Relaxed crystal structures

KAlSi3O8 (P-1), relaxed in r2SCAN0:
{"group": "P-1", "cell": {"a": 7.213, "b": 7.6, "c": 7.903, "alpha": 113.05, "beta": 104.29, "gamma": 103.6}, "sites": [["K", "2i", 0.1352, 0.2895, 0.2727], ["Al", "2i", 0.2171, 0.8236, 0.1984], ["Si", "2i", 0.2326, 0.1906, 0.8307], ["Si", "2i", 0.3403, 0.5909, 0.8314], ["Si", "2i", 0.351, 0.8199, 0.5914], ["O", "2i", 0.0174, 0.144, 0.8556], ["O", "2i", 0.2224, 0.676, 0.9697], ["O", "2i", 0.2429, 0.9757, 0.6916], ["O", "2i", 0.2509, 0.7163, 0.3553], ["O", "2i", 0.2697, 0.3429, 0.7353], ["O", "2i", 0.2861, 0.6305, 0.6417], ["O", "2i", 0.405, 0.069, 0.315], ["O", "2i", 0.4119, 0.3028, 0.0508]]}

KAlSiO4 (P63), relaxed in r2SCAN0:
{"group": "P6_3", "cell": {"a": 5.126, "c": 8.732}, "sites": [["K", "2a", 0, 0, 0.25], ["Al", "2b", "1/3", "2/3", 0.0576], ["Si", "2b", "1/3", "2/3", 0.4395], ["O", "6c", 0.6222, 0.0148, 0.9977], ["O", "2b", "1/3", "2/3", 0.2553]]}

KAlSi3O8 (Cm), relaxed in r2SCAN0:
{"group": "Im", "cell": {"a": 9.303, "b": 2.704, "c": 9.279, "beta": 91.25}, "sites": [["K", "2a", 0.5, 0, 0.5], ["Al", "2a", 0.3474, 0, 0.1689], ["Si", "2a", 0.651, 0, 0.8361], ["Si", "2a", 0.8355, 0, 0.357], ["Si", "2a", 0.1671, 0, 0.6531], ["O", "2a", 0.1404, 0, 0.2141], ["O", "2a", 0.8363, 0, 0.8066], ["O", "2a", 0.7987, 0, 0.1602], ["O", "2a", 0.2068, 0, 0.8433], ["O", "2a", 0.5488, 0, 0.1676], ["O", "2a", 0.4578, 0, 0.8441], ["O", "2a", 0.8298, 0, 0.5375], ["O", "2a", 0.1623, 0, 0.4651]]}

KAlSi3O8 (Cm), relaxed in r2SCAN0:
{"group": "Cm", "cell": {"a": 8.548, "b": 12.914, "c": 7.211, "beta": 116.03}, "sites": [["K", "2a", 0.2866, 0, 0.138], ["K", "2a", 0.7209, 0, 0.859], ["Al", "4b", 0.0077, 0.1819, 0.2098], ["Si", "4b", 0.9899, 0.1875, 0.7623], ["Si", "4b", 0.7054, 0.1181, 0.3317], ["Si", "4b", 0.2884, 0.1174, 0.6431], ["O", "4b", 0.0014, 0.1452, 0.9747], ["O", "2a", 0.6353, 0, 0.3024], ["O", "2a", 0.3552, 0, 0.7222], ["O", "4b", 0.818, 0.136, 0.2081], ["O", "4b", 0.1676, 0.1557, 0.7501], ["O", "4b", 0.0337, 0.3132, 0.2526], ["O", "4b", 0.9639, 0.3123, 0.7358], ["O", "4b", 0.1896, 0.1211, 0.3996], ["O", "4b", 0.8247, 0.1327, 0.5791]]}

KAlSi2O6 (I41), relaxed in r2SCAN0:
{"group": "I4_1", "cell": {"a": 12.981, "c": 13.689}, "sites": [["K", "8b", 0.3664, 0.6171, 0.1147], ["K", "8b", 0.6391, 0.8855, 0.8948], ["Al", "8b", 0.0532, 0.6468, 0.1765], ["Si", "8b", 0.9412, 0.8495, 0.8416], ["Si", "8b", 0.1652, 0.8654, 0.1368], ["Si", "8b", 0.8326, 0.6372, 0.8788], ["Si", "8b", 0.3902, 0.8916, 0.0941], ["Al", "8b", 0.6073, 0.6072, 0.9214], ["O", "8b", 0.132, 0.5593, 0.1175], ["O", "8b", 0.8624, 0.9242, 0.8957], ["O", "8b", 0.0926, 0.7674, 0.1403], ["O", "8b", 0.9139, 0.732, 0.8727], ["O", "8b", 0.1544, 0.928, 0.2396], ["O", "8b", 0.8535, 0.5655, 0.7859], ["O", "8b", 0.1323, 0.9428, 0.0524], ["O", "8b", 0.863, 0.5691, 0.9738], ["O", "8b", 0.2854, 0.8294, 0.1252], ["O", "8b", 0.7164, 0.6777, 0.8875], ["O", "8b", 0.4757, 0.8652, 0.1745], ["O", "8b", 0.5125, 0.6316, 0.835]]}

KAlSi3O8 (C2), relaxed in r2SCAN0:
{"group": "C2", "cell": {"a": 8.585, "b": 13.132, "c": 7.123, "beta": 115.94}, "sites": [["K", "4c", 0.2879, 0, 0.1299], ["Al", "4c", 0.7078, 0.1043, 0.3435], ["Si", "4c", 0.7133, 0.8677, 0.344], ["Si", "4c", 0.0175, 0.1706, 0.2277], ["Si", "4c", 0.0072, 0.8001, 0.2201], ["O", "2a", 0, 0.1394, 0], ["O", "2a", 0, 0.8414, 0], ["O", "4c", 0.6374, 0.9796, 0.2828], ["O", "4c", 0.8414, 0.1377, 0.2315], ["O", "4c", 0.8323, 0.8418, 0.2257], ["O", "4c", 0.0482, 0.2926, 0.2635], ["O", "4c", 0.0234, 0.6802, 0.2427], ["O", "4c", 0.1853, 0.1121, 0.3888], ["O", "4c", 0.1723, 0.8562, 0.4051]]}

KAlSi3O8 (Pna21), relaxed in r2SCAN0:
{"group": "Pna2_1", "cell": {"a": 9.163, "b": 9.464, "c": 8.514}, "sites": [["K", "4a", 0.4017, 0.0858, 0.25], ["Al", "4a", 0.2886, 0.4097, 0.439], ["Si", "4a", 0.2733, 0.4068, 0.0697], ["Si", "4a", 0.068, 0.1963, 0.9343], ["Si", "4a", 0.0803, 0.1958, 0.5725], ["O", "4a", 0.1822, 0.083, 0.9953], ["O", "4a", 0.1963, 0.0701, 0.5247], ["O", "4a", 0.1369, 0.354, 0.9603], ["O", "4a", 0.1555, 0.347, 0.5634], ["O", "4a", 0.4168, 0.3117, 0.0332], ["O", "4a", 0.4464, 0.3124, 0.4546], ["O", "4a", 0.0277, 0.1707, 0.7526], ["O", "4a", 0.2259, 0.3894, 0.2477]]}
